Relaxed structures: BaZr0.75Ti0.25O3/KTaO3 on PbSnO3(001)

Each layer is strained to the substrate's lattice, and an alloy is one ordered cell. In a superlattice, the layers' middles were held while the interfaces relaxed.

A superlattice of the two layers (Ba11K13O72Ta13Ti3Zr8), relaxed in r2SCAN:
120
Lattice="5.759 0 0 0 5.759 0 0 -0.0002 48.9071" pbc="T T T"
Zr 0 5.75 0.009
O 1.48 1.478 0.143
O 4.276 1.475 0.143
Ta 2.88 2.871 0.05
O 1.481 4.277 0.138
O 4.282 4.273 0.138
O 2.88 2.879 2.136
O 0 5.758 2.139
Ba 0 2.876 2.152
Ba 2.88 5.755 2.152
O 1.503 1.472 4.215
O 4.286 1.502 4.215
Ti 2.88 2.878 4.234
O 1.473 4.255 4.215
O 4.256 4.284 4.216
Zr 0 5.757 4.204
O 2.88 2.878 6.233
O 0 -0.001 6.304
Ba 0 2.879 6.251
Ba 2.88 5.758 6.251
Zr 0 0 8.42
O 4.113 1.237 8.42
O 1.237 1.646 8.42
Zr 2.88 2.879 8.42
O 4.522 4.113 8.42
O 1.646 4.522 8.42
O 0 0 10.54
Ba 2.88 0 10.584
Ba 0 2.879 10.584
O 2.88 2.879 10.6
Zr 0 0 12.63
O 1.514 1.455 12.63
O 4.304 1.513 12.63
Ti 2.88 2.879 12.63
O 1.455 4.245 12.63
O 4.245 4.303 12.63
O 0 0 14.72
Ba 2.88 0 14.676
Ba 0 2.879 14.676
O 2.88 2.879 14.659
O 4.114 1.242 16.845
O 1.24 1.644 16.831
Zr 2.877 2.879 16.812
O 4.515 4.116 16.832
O 1.643 4.518 16.842
Zr 5.757 0 16.855
Ba 2.875 0 19.041
O 2.876 2.88 19.026
Ba 5.752 2.879 19.009
O 0.002 5.758 18.968
O 1.485 1.492 21.029
O 4.297 1.511 21.028
Ti 2.862 2.879 20.966
O 1.461 4.243 21.03
O 4.273 4.271 21.03
Zr 5.747 -0.001 21.07
K 2.85 0 23.048
Ba 5.72 2.879 23.036
O 0.017 0 23.181
O 2.889 2.879 23.164
Ta 5.663 0 25.149
O 4.354 1.439 25.118
O 1.442 1.46 25.117
Ta 2.782 2.879 25.084
O 1.444 4.3 25.117
O 4.355 4.318 25.118
K 2.887 0 27.116
O 5.754 0 27.118
K 0.019 2.879 27.135
O 2.877 2.879 27.114
Ta 0.132 0 29.108
O 1.416 1.42 29.098
O 4.299 1.455 29.096
Ta 3.014 2.879 29.082
O 1.416 4.338 29.098
O 4.299 4.304 29.096
K 2.916 0 31.088
O 5.742 0 31.079
K 0.035 2.879 31.089
O 2.865 2.879 31.078
Ta 0 0 33.059
O 1.44 1.44 33.059
O 4.319 1.439 33.06
Ta 2.88 2.879 33.059
O 1.44 4.319 33.059
O 4.32 4.319 33.06
O 0.001 -0.001 35.04
K 0 2.878 35.04
O 2.879 2.879 35.04
K 2.88 5.758 35.04
Ta 0 0 37.021
O 1.44 1.44 37.022
O 4.319 1.439 37.021
Ta 2.88 2.879 37.021
O 1.44 4.319 37.022
O 4.32 4.319 37.021
K 2.88 0.001 39.002
O 5.758 0 39.002
K 0 2.88 39.002
O 2.88 2.88 39.002
Ta 0 0.124 40.983
O 1.426 1.413 40.982
O 4.333 1.413 40.983
Ta 2.88 3.002 40.986
O 1.456 4.291 40.984
O 4.303 4.291 40.985
O 0.001 0.001 42.955
K 0 2.872 42.962
O 2.88 2.876 42.972
K 2.88 5.756 42.962
O 1.463 1.462 44.946
O 4.298 1.462 44.946
O 1.428 4.331 44.947
O 4.333 4.331 44.947
Ta 0 5.618 44.94
Ta 2.88 2.747 44.951
O 0.001 0.033 46.875
K 0.001 2.833 46.932
K 2.88 5.716 46.931
O 2.88 2.884 46.971
